Relaxed structures from a DFT study of the gas-phase protolysis Rh(C2H4)2Cp + CH3OH → Rh(C2H4)2(CH3O) + CpH

They can include metastable forms and fragments. Learned potentials proposed many of the starting structures.

A free molecule (5 C, 11 H, 1 O and 1 Rh atoms, singlet), relaxed in ωB97X-D3(BJ):
18
pbc="F F F"
Rh -0.024 -0.259 0.064
C -1.67 0.944 -0.493
H -2.561 0.303 -0.488
H -1.505 1.484 -1.43
C -1.141 1.417 0.714
H -1.618 1.16 1.668
H -0.547 2.337 0.737
C 1.715 0.905 -0.091
H 1.61 1.885 0.384
H 2.522 0.274 0.295
C 1.192 0.669 -1.369
H 0.675 1.467 -1.912
H 1.599 -0.137 -1.99
C -0.029 -2.534 0.79
H -0.446 -3.372 0.199
H 0.141 -2.85 1.837
H -0.947 -1.797 0.881
O 1.033 -1.898 0.205

The products' complex (10 C, 17 H, 1 O and 1 Rh atoms, singlet), relaxed in ωB97X-D3(BJ):
29
pbc="F F F"
Rh 0.396 0.442 -0.136
C 1.107 1.341 1.634
H 0.312 1.559 2.353
H 1.891 0.673 2.004
C 1.354 2.195 0.548
H 2.348 2.252 0.097
H 0.735 3.089 0.417
C -1.521 1.234 0.398
H -2.246 0.43 0.538
H -1.451 1.943 1.228
C -1.172 1.637 -0.893
H -0.815 2.652 -1.089
H -1.604 1.126 -1.76
C -0.475 -1.474 -1.235
H 0.352 -1.442 -1.947
C -0.363 -1.83 0.089
H 0.566 -2.116 0.581
C -1.737 -2.096 0.643
H -1.965 -1.525 1.558
C -2.646 -1.782 -0.516
H -3.736 -1.828 -0.468
C -1.91 -1.445 -1.593
H -2.295 -1.186 -2.582
C 3.36 -0.115 -0.151
H 3.542 0.28 0.871
H 3.655 0.681 -0.866
H 4.069 -0.954 -0.291
O 2.06 -0.573 -0.352
H -1.811 -3.165 0.92
